Relaxed structures from a DFT study of the Σ85 (920)[001] symmetric tilt grain boundary in fcc Al

They can include metastable forms and reference structures, such as a clean host or a free molecule. Learned potentials proposed many of the starting structures, and made any amorphous part.

One form of the boundary (Al138), relaxed in r2SCAN:
138
Lattice="3.9947 0 0 -1.9973 18.4145 0 0 0 30.7408" pbc="T T T"
Al 0.999 7.989 0.031
Al -0.999 16.248 0.174
Al 2.996 6.022 0.486
Al 0.999 14.302 0.618
Al 0.999 4.059 0.925
Al -0.999 12.336 1.059
Al 2.996 2.112 1.356
Al 0.999 10.368 1.514
Al 0.999 0.192 1.754
Al 2.996 8.41 1.971
Al 0.999 16.689 2.158
Al 0.999 6.453 2.426
Al -0.999 14.74 2.557
Al 2.996 4.491 2.872
Al 0.999 12.764 2.985
Al 0.999 2.539 3.324
Al -0.999 10.786 3.443
Al 2.996 0.621 3.786
Al 0.999 8.837 3.934
Al -0.999 17.137 4.144
Al 2.996 6.891 4.375
Al 0.999 15.198 4.509
Al 0.999 4.942 4.798
Al -0.999 13.208 4.871
Al 2.996 2.95 5.301
Al 0.999 11.18 5.374
Al 0.999 1.018 5.822
Al -0.999 9.24 5.937
Al 0.999 17.622 6.278
Al 0.999 7.419 6.359
Al -0.999 15.683 6.437
Al 2.996 5.352 6.693
Al 0.999 13.59 6.727
Al 0.999 3.317 7.184
Al -0.999 11.569 7.188
Al 0.999 5.767 8.447
Al 2.996 7.798 8.436
Al -0.999 13.965 8.447
Al 0.999 15.924 8.445
Al -0.999 17.989 8.414
Al 0.999 9.847 8.685
Al 2.996 1.607 8.848
Al 0.999 3.446 9.801
Al -0.999 11.655 9.768
Al 2.996 5.438 10.231
Al 0.999 13.644 10.19
Al -0.999 15.723 10.448
Al 0.999 7.46 10.542
Al 0.999 17.65 10.613
Al 0.999 1.061 11.047
Al -0.999 9.283 10.957
Al 0.999 11.222 11.543
Al 2.996 2.997 11.617
Al 0.999 5.005 12.137
Al -0.999 13.262 12.053
Al 0.999 15.252 12.396
Al 2.996 6.956 12.54
Al -0.999 17.191 12.737
Al 0.999 8.886 12.988
Al 2.996 0.665 13.119
Al -0.999 10.836 13.462
Al 0.999 2.585 13.573
Al 0.999 12.814 13.93
Al 2.996 4.544 14.044
Al -0.999 14.796 14.353
Al 0.999 6.51 14.497
Al 0.999 16.739 14.739
Al 2.996 8.469 14.941
Al 0.999 0.242 15.138
Al 0.999 10.426 15.401
Al 2.996 2.166 15.544
Al -0.999 12.393 15.857
Al 0.999 4.112 15.989
Al 0.999 14.355 16.296
Al 2.996 6.079 16.429
Al -0.999 16.302 16.726
Al 0.999 8.046 16.885
Al 0.999 18.222 17.124
Al -0.999 10.004 17.342
Al 0.999 1.726 17.529
Al 0.999 11.962 17.796
Al 2.996 3.674 17.928
Al -0.999 13.923 18.242
Al 0.999 5.651 18.356
Al 0.999 15.875 18.695
Al 2.996 7.629 18.814
Al -0.999 17.794 19.157
Al 0.999 9.578 19.304
Al 2.996 1.277 19.515
Al -0.999 11.524 19.745
Al 0.999 3.216 19.879
Al 2.996 5.207 20.241
Al 0.999 13.472 20.168
Al 0.999 7.234 20.744
Al -0.999 15.464 20.671
Al 0.999 17.397 21.192
Al 2.996 9.175 21.308
Al 0.999 0.793 21.648
Al 0.999 10.995 21.729
Al 2.996 2.732 21.807
Al 0.999 4.825 22.097
Al -0.999 13.063 22.063
Al 2.996 6.846 22.558
Al 0.999 15.098 22.554
Al 2.996 0.425 23.785
Al 0.999 2.49 23.816
Al 2.996 4.45 23.818
Al -0.999 10.616 23.807
Al 0.999 12.648 23.817
Al 0.999 8.567 24.055
Al -0.999 16.807 24.218
Al 2.996 6.759 25.138
Al 0.999 14.968 25.172
Al 0.999 4.77 25.56
Al -0.999 12.976 25.602
Al 2.996 2.691 25.819
Al 0.999 10.954 25.913
Al 0.999 0.764 25.984
Al 2.996 9.131 26.327
Al 0.999 17.354 26.418
Al 0.999 7.192 26.914
Al -0.999 15.418 26.987
Al 2.996 5.153 27.424
Al 0.999 13.409 27.507
Al 0.999 3.162 27.766
Al -0.999 11.458 27.91
Al 2.996 1.223 28.107
Al 0.999 9.528 28.358
Al -0.999 17.749 28.49
Al 2.996 7.579 28.833
Al 0.999 15.83 28.944
Al 0.999 5.6 29.3
Al -0.999 13.871 29.414
Al 2.996 3.618 29.724
Al 0.999 11.904 29.867
Al 0.999 1.675 30.109
Al -0.999 9.946 30.312
Al 0.999 18.172 30.509

One form of the boundary (Al136), relaxed in r2SCAN:
136
Lattice="3.9947 0 0 -1.9973 18.4145 0 0 0 30.302" pbc="T T T"
Al 0.999 6.013 0.207
Al -0.999 14.289 0.426
Al 2.996 4.056 0.652
Al 0.999 12.33 0.865
Al 0.999 2.106 1.089
Al -0.999 10.364 1.283
Al 2.996 0.174 1.518
Al 0.999 8.407 1.715
Al -0.999 16.664 1.956
Al 2.996 6.448 2.142
Al 0.999 14.725 2.365
Al 0.999 4.487 2.583
Al -0.999 12.763 2.799
Al 2.996 2.529 3.039
Al 0.999 10.792 3.215
Al 0.999 0.6 3.52
Al 2.996 8.845 3.67
Al 0.999 17.093 3.939
Al 0.999 6.894 4.085
Al -0.999 15.159 4.341
Al 2.996 4.939 4.493
Al 0.999 13.233 4.723
Al 0.999 2.939 4.998
Al -0.999 11.193 5.133
Al 2.996 1.006 5.54
Al 0.999 9.251 5.683
Al 2.996 7.42 6.047
Al -0.999 17.597 5.974
Al 0.999 15.575 6.279
Al 0.999 5.347 6.37
Al -0.999 13.578 6.731
Al 2.996 3.32 6.849
Al 0.999 11.612 6.864
Al 2.996 5.756 8.106
Al 0.999 7.769 8.102
Al -0.999 15.939 8.108
Al 0.999 17.987 8.085
Al -0.999 9.831 8.171
Al 0.999 1.624 8.433
Al 0.999 11.725 9.341
Al 2.996 3.444 9.446
Al -0.999 13.655 9.546
Al 0.999 5.435 9.868
Al 0.999 15.645 9.947
Al 2.996 7.48 10.158
Al -0.999 17.647 10.234
Al 0.999 9.326 10.506
Al 2.996 1.062 10.66
Al -0.999 11.255 11.076
Al 0.999 2.999 11.239
Al 0.999 13.296 11.52
Al 2.996 5.016 11.755
Al -0.999 15.231 11.898
Al 0.999 6.978 12.137
Al 0.999 17.166 12.274
Al 2.996 8.915 12.543
Al 0.999 0.66 12.709
Al 0.999 10.859 12.995
Al 2.996 2.592 13.178
Al -0.999 12.829 13.43
Al 0.999 4.557 13.647
Al 0.999 14.797 13.865
Al 2.996 6.525 14.087
Al -0.999 16.733 14.266
Al 0.999 8.483 14.5
Al 2.996 0.245 14.702
Al -0.999 10.437 14.933
Al 0.999 2.178 15.132
Al 0.999 12.402 15.358
Al 2.996 4.125 15.577
Al -0.999 14.358 15.803
Al 0.999 6.085 16.016
Al 0.999 16.308 16.24
Al 2.996 8.051 16.434
Al -0.999 18.24 16.669
Al 0.999 10.007 16.866
Al 2.996 1.751 17.107
Al -0.999 11.966 17.293
Al 0.999 3.69 17.516
Al 0.999 13.928 17.734
Al 2.996 5.651 17.95
Al -0.999 15.885 18.19
Al 0.999 7.623 18.366
Al 0.999 17.814 18.671
Al -0.999 9.57 18.821
Al 0.999 1.321 19.09
Al 0.999 11.521 19.236
Al 2.996 3.256 19.492
Al -0.999 13.476 19.644
Al 0.999 5.181 19.874
Al 0.999 15.476 20.149
Al 2.996 7.222 20.284
Al -0.999 17.408 20.691
Al 0.999 9.163 20.834
Al 2.996 0.817 21.125
Al -0.999 10.994 21.198
Al 0.999 2.839 21.43
Al 0.999 13.068 21.521
Al 2.996 4.836 21.882
Al 0.999 6.802 22.015
Al -0.999 15.094 22
Al 0.999 0.428 23.236
Al 2.996 2.475 23.259
Al 2.996 8.583 23.322
Al 0.999 10.645 23.253
Al -0.999 12.658 23.257
Al 0.999 16.79 23.584
Al 0.999 6.689 24.492
Al -0.999 14.971 24.597
Al 2.996 4.76 24.697
Al 0.999 12.98 25.019
Al 0.999 2.77 25.098
Al -0.999 10.934 25.309
Al 2.996 0.767 25.385
Al 0.999 9.088 25.657
Al -0.999 17.352 25.811
Al 2.996 7.159 26.227
Al 0.999 15.416 26.39
Al 0.999 5.118 26.671
Al -0.999 13.399 26.906
Al 2.996 3.184 27.049
Al 0.999 11.437 27.288
Al 0.999 1.248 27.425
Al -0.999 9.499 27.694
Al 0.999 17.754 27.86
Al 0.999 7.555 28.146
Al -0.999 15.822 28.329
Al 2.996 5.586 28.581
Al 0.999 13.858 28.798
Al 0.999 3.618 29.016
Al -0.999 11.889 29.238
Al 2.996 1.681 29.417
Al 0.999 9.931 29.651
Al -0.999 18.17 29.853
Al 2.996 7.978 30.084
Al 0.999 16.237 30.283

One form of the boundary (Al138), relaxed in r2SCAN:
138
Lattice="3.9947 0 0 -1.9973 18.4145 0 0 0 30.7909" pbc="T T T"
Al 1.997 7.323 0.342
Al 1.997 17.443 0.28
Al 0 15.494 0.709
Al 0 5.366 0.782
Al 1.997 13.542 1.123
Al 1.997 3.385 1.249
Al 0 11.599 1.542
Al 0 1.411 1.744
Al 1.997 9.672 1.932
Al 0 7.76 2.307
Al 0 17.877 2.257
Al 1.997 5.804 2.705
Al 1.997 15.937 2.676
Al 0 3.83 3.132
Al 0 13.977 3.085
Al 1.997 12.002 3.517
Al 1.997 1.82 3.682
Al 0 10.063 3.954
Al 1.997 8.182 4.338
Al 1.997 18.299 4.255
Al 0 6.304 4.611
Al 0 16.429 4.702
Al 1.997 4.255 4.993
Al 1.997 14.421 5
Al 0 2.255 5.503
Al 0 12.372 5.454
Al 1.997 10.389 6.012
Al 0 8.566 6.508
Al 0 4.741 6.713
Al 1.997 6.661 6.658
Al 1.997 16.965 6.735
Al 0 14.788 6.88
Al 1.997 0.653 7.028
Al 1.997 12.738 7.264
Al 0 2.521 8.082
Al 0 10.884 8.171
Al 1.997 4.534 8.473
Al 0 6.67 8.651
Al 1.997 8.777 8.707
Al 1.997 14.916 8.696
Al 0 16.793 8.831
Al 0 0.182 9.283
Al 1.997 2.136 9.855
Al 1.997 12.345 9.879
Al 0 4.205 10.326
Al 0 14.359 10.452
Al 1.997 6.22 10.609
Al 0 8.191 10.877
Al 1.997 16.36 10.927
Al 1.997 10.035 11.291
Al 0 18.253 11.317
Al 0 1.792 11.773
Al 0 11.945 11.793
Al 1.997 3.774 12.206
Al 1.997 13.915 12.343
Al 0 5.762 12.586
Al 0 15.88 12.823
Al 1.997 7.697 12.942
Al 0 9.609 13.319
Al 1.997 17.853 13.286
Al 1.997 1.39 13.719
Al 1.997 11.525 13.781
Al 0 3.351 14.146
Al 0 13.478 14.257
Al 1.997 5.307 14.55
Al 1.997 15.453 14.734
Al 0 7.246 14.942
Al 0 17.43 15.217
Al 1.997 9.164 15.332
Al 0 0.972 15.676
Al 0 11.092 15.737
Al 1.997 2.92 16.105
Al 1.997 13.049 16.177
Al 0 4.873 16.518
Al 0 15.029 16.644
Al 1.997 6.816 16.938
Al 1.997 17.004 17.139
Al 0 8.742 17.327
Al 1.997 0.538 17.652
Al 1.997 10.655 17.702
Al 0 2.478 18.071
Al 0 12.611 18.1
Al 1.997 4.437 18.48
Al 1.997 14.585 18.528
Al 0 6.413 18.912
Al 0 16.595 19.078
Al 1.997 8.352 19.35
Al 0 0.115 19.651
Al 0 10.233 19.734
Al 1.997 12.11 20.006
Al 1.997 1.986 20.097
Al 0 3.994 20.395
Al 0 14.159 20.389
Al 1.997 6.043 20.85
Al 1.997 16.16 20.898
Al 0 8.026 21.407
Al 1.997 9.849 21.903
Al 0 1.449 22.13
Al 0 11.753 22.054
Al 1.997 13.673 22.108
Al 1.997 3.627 22.275
Al 0 17.761 22.424
Al 0 5.676 22.66
Al 1.997 15.893 23.477
Al 1.997 7.53 23.567
Al 0 13.881 23.869
Al 1.997 11.744 24.047
Al 0 3.498 24.092
Al 0 9.637 24.103
Al 1.997 1.621 24.227
Al 1.997 18.232 24.678
Al 0 6.069 25.274
Al 0 16.278 25.25
Al 1.997 14.209 25.722
Al 1.997 4.055 25.848
Al 0 12.195 26.004
Al 0 2.054 26.323
Al 1.997 10.224 26.272
Al 1.997 0.161 26.713
Al 0 8.38 26.686
Al 1.997 6.469 27.188
Al 1.997 16.623 27.169
Al 0 14.64 27.601
Al 0 4.5 27.739
Al 1.997 12.652 27.981
Al 1.997 2.535 28.218
Al 0 10.718 28.338
Al 0 0.561 28.682
Al 1.997 8.805 28.714
Al 0 17.024 29.115
Al 0 6.889 29.177
Al 1.997 15.064 29.541
Al 1.997 4.937 29.653
Al 0 13.108 29.946
Al 0 2.961 30.129
Al 1.997 11.168 30.337
Al 1.997 0.984 30.613
Al 0 9.251 30.728

The cleaved cell (Al138), relaxed in r2SCAN with forces of up to 0.13 eV/Å left:
138
Lattice="3.9947 0 0 -1.9973 18.4145 0 0 0 43.7408" pbc="T T F"
Al -0.998 14.197 6.907
Al 1 5.965 7.102
Al 1 16.068 7.204
Al 2.997 7.841 7.392
Al -0.998 18.029 7.606
Al 1 9.803 7.805
Al 2.997 1.556 8.007
Al -0.998 11.761 8.167
Al 1 3.515 8.354
Al 1 13.7 8.761
Al 2.997 5.463 8.945
Al -0.998 15.665 9.22
Al 1 7.435 9.411
Al 1 17.596 9.6
Al -0.998 9.375 9.795
Al 1 1.118 10.002
Al 1 11.305 10.21
Al 2.997 3.053 10.404
Al -0.998 13.225 10.707
Al 1 4.979 10.891
Al 1 15.172 11.173
Al 2.997 6.939 11.358
Al -0.998 17.132 11.605
Al 1 8.899 11.802
Al 2.997 0.65 12.016
Al -0.998 10.844 12.216
Al 1 2.59 12.412
Al 1 12.788 12.668
Al 2.997 4.537 12.845
Al -0.998 14.738 13.122
Al 1 6.5 13.294
Al 1 16.692 13.554
Al 2.997 8.466 13.729
Al 1 0.22 13.973
Al 1 10.423 14.173
Al 2.997 2.167 14.372
Al -0.998 12.381 14.61
Al 1 4.123 14.785
Al 1 14.327 15.059
Al 2.997 6.082 15.219
Al -0.998 16.274 15.514
Al 1 8.043 15.665
Al 1 18.209 15.931
Al -0.998 10.007 16.112
Al 1 1.726 16.332
Al 1 11.952 16.555
Al 2.997 3.676 16.715
Al -0.998 13.9 16.996
Al 1 5.647 17.134
Al 1 15.852 17.455
Al 2.997 7.624 17.578
Al -0.998 17.775 17.94
Al 1 9.568 18.071
Al 2.997 1.268 18.309
Al -0.998 11.507 18.516
Al 1 3.211 18.674
Al 1 13.454 18.942
Al 2.997 5.206 19.031
Al 1 7.219 19.517
Al -0.998 15.442 19.45
Al 1 17.38 19.989
Al 2.997 9.167 20.092
Al 1 0.78 20.455
Al 1 10.978 20.519
Al 2.997 2.724 20.607
Al -0.998 13.042 20.849
Al 1 4.817 20.899
Al 1 15.073 21.345
Al 2.997 6.833 21.354
Al 2.997 0.427 22.594
Al 1 2.491 22.617
Al 2.997 4.453 22.621
Al -0.998 10.609 22.602
Al 1 12.645 22.616
Al 1 8.561 22.834
Al -0.998 16.818 23.002
Al 2.997 6.758 23.946
Al 1 14.965 23.974
Al 1 4.765 24.373
Al -0.998 12.974 24.415
Al 2.997 2.696 24.633
Al 1 10.949 24.717
Al 1 0.764 24.792
Al 2.997 9.125 25.135
Al 1 17.347 25.216
Al 1 7.176 25.739
Al -0.998 15.406 25.815
Al 2.997 5.153 26.251
Al 1 13.407 26.346
Al 1 3.162 26.592
Al -0.998 11.458 26.745
Al 2.997 1.222 26.932
Al 1 9.533 27.18
Al -0.998 17.745 27.309
Al 2.997 7.581 27.649
Al 1 15.816 27.759
Al 1 5.595 28.109
Al -0.998 13.86 28.237
Al 2.997 3.615 28.528
Al 1 11.901 28.693
Al 1 1.673 28.919
Al -0.998 9.951 29.132
Al 1 18.153 29.315
Al 1 7.986 29.573
Al -0.998 16.219 29.725
Al 2.997 6.018 30.02
Al 1 14.275 30.173
Al 1 4.048 30.451
Al -0.998 12.313 30.619
Al 2.997 2.086 30.871
Al 1 10.353 31.072
Al 1 0.149 31.297
Al 2.997 8.403 31.525
Al 1 16.636 31.69
Al 1 6.448 31.941
Al -0.998 14.7 32.116
Al 2.997 4.49 32.382
Al 1 12.739 32.562
Al 1 2.527 32.839
Al -0.998 10.785 33.032
Al 2.997 0.601 33.314
Al 1 8.856 33.524
Al -0.998 17.086 33.708
Al 2.997 6.92 33.943
Al 1 15.151 34.118
Al 1 4.98 34.329
Al -0.998 13.218 34.512
Al 2.997 3.003 34.787
Al 1 11.253 34.978
Al 1 1.063 35.373
Al -0.998 9.314 35.561
Al 1 17.515 35.701
Al 1 7.353 35.926
Al -0.998 15.581 36.111
Al 2.997 5.383 36.342
Al 1 13.621 36.531
Al 1 3.505 36.639
Al -0.998 11.757 36.834

The cleaved cell (Al138), relaxed in r2SCAN with forces of up to 0.15 eV/Å left:
138
Lattice="3.9947 0 0 -1.9973 18.4145 0 0 0 43.7408" pbc="T T F"
Al -0.998 14.204 6.297
Al 1 16.077 6.599
Al -0.998 18.04 7.005
Al 1 9.873 7.32
Al 2.997 1.565 7.402
Al -0.998 11.764 7.558
Al 1 3.504 7.807
Al 2.997 5.458 8.231
Al 1 13.715 8.153
Al 1 7.43 8.588
Al -0.998 15.673 8.613
Al 1 17.609 8.993
Al -0.998 9.376 9.165
Al 1 1.128 9.396
Al 1 11.337 9.628
Al 2.997 3.065 9.802
Al -0.998 13.25 10.096
Al 1 5.01 10.22
Al 2.997 6.957 10.636
Al 1 15.19 10.561
Al -0.998 17.141 10.99
Al 1 8.881 11.137
Al 2.997 0.671 11.394
Al -0.998 10.841 11.59
Al 1 2.617 11.8
Al 1 12.794 12.061
Al 2.997 4.564 12.213
Al -0.998 14.746 12.517
Al 1 6.503 12.627
Al 1 16.701 12.95
Al 2.997 8.453 13.069
Al 1 0.229 13.367
Al 1 10.417 13.535
Al 2.997 2.177 13.755
Al -0.998 12.384 13.99
Al 1 4.135 14.155
Al 1 14.335 14.449
Al 2.997 6.09 14.58
Al -0.998 16.283 14.898
Al 1 8.049 15.025
Al 1 18.216 15.31
Al -0.998 10.008 15.467
Al 1 1.74 15.708
Al 1 11.958 15.921
Al 2.997 3.688 16.088
Al -0.998 13.908 16.383
Al 1 5.658 16.494
Al 1 15.866 16.85
Al 2.997 7.631 16.936
Al -0.998 17.783 17.324
Al 1 9.578 17.421
Al 2.997 1.273 17.683
Al -0.998 11.514 17.864
Al 1 3.223 18.043
Al 1 13.454 18.309
Al 2.997 5.215 18.397
Al -0.998 15.451 18.837
Al 1 7.224 18.876
Al 2.997 9.178 19.433
Al 1 17.389 19.397
Al 1 0.785 19.833
Al 1 10.994 19.867
Al 2.997 2.733 19.971
Al -0.998 13.035 20.216
Al 1 4.838 20.269
Al 2.997 6.858 20.727
Al 1 15.063 20.712
Al 2.997 0.439 21.964
Al 1 2.5 21.985
Al 2.997 4.463 21.985
Al -0.998 10.603 21.958
Al 1 12.631 21.986
Al 1 8.563 22.301
Al -0.998 16.814 22.304
Al 2.997 6.753 23.321
Al 1 14.964 23.338
Al 1 4.761 23.743
Al -0.998 12.963 23.779
Al 2.997 2.696 23.996
Al 1 0.756 24.143
Al 1 10.951 24.091
Al 2.997 9.131 24.515
Al 1 17.344 24.57
Al 1 7.184 25.106
Al -0.998 15.405 25.173
Al 2.997 5.148 25.616
Al 1 13.407 25.712
Al 1 3.155 25.956
Al -0.998 11.457 26.117
Al 2.997 1.218 26.29
Al 1 9.531 26.555
Al -0.998 17.738 26.666
Al 2.997 7.58 27.016
Al 1 15.813 27.128
Al 1 5.596 27.474
Al -0.998 13.862 27.605
Al 2.997 3.611 27.898
Al 1 11.906 28.063
Al 1 1.666 28.286
Al -0.998 9.951 28.5
Al 1 18.154 28.674
Al 1 7.994 28.947
Al -0.998 16.222 29.088
Al 2.997 6.023 29.385
Al 1 14.281 29.549
Al 1 4.046 29.815
Al -0.998 12.323 29.995
Al 2.997 2.082 30.25
Al 1 10.365 30.436
Al 1 0.147 30.662
Al 2.997 8.427 30.886
Al 1 16.63 31.053
Al 1 6.454 31.295
Al -0.998 14.702 31.483
Al 2.997 4.478 31.738
Al 1 12.746 31.926
Al 1 2.504 32.211
Al -0.998 10.791 32.398
Al 2.997 0.585 32.679
Al 1 8.878 32.909
Al -0.998 17.07 33.064
Al 2.997 6.906 33.261
Al 1 15.142 33.479
Al 1 4.939 33.647
Al -0.998 13.217 33.881
Al 2.997 2.97 34.169
Al 1 11.25 34.376
Al 1 1.033 34.744
Al -0.998 9.337 35.007
Al 1 17.503 35.069
Al 1 7.355 35.193
Al -0.998 15.585 35.479
Al 2.997 5.33 35.565
Al 1 13.641 35.9
Al 1 3.464 36.018
Al -0.998 11.791 36.236
Al 2.997 7.555 37.137
Al 1 5.789 37.444
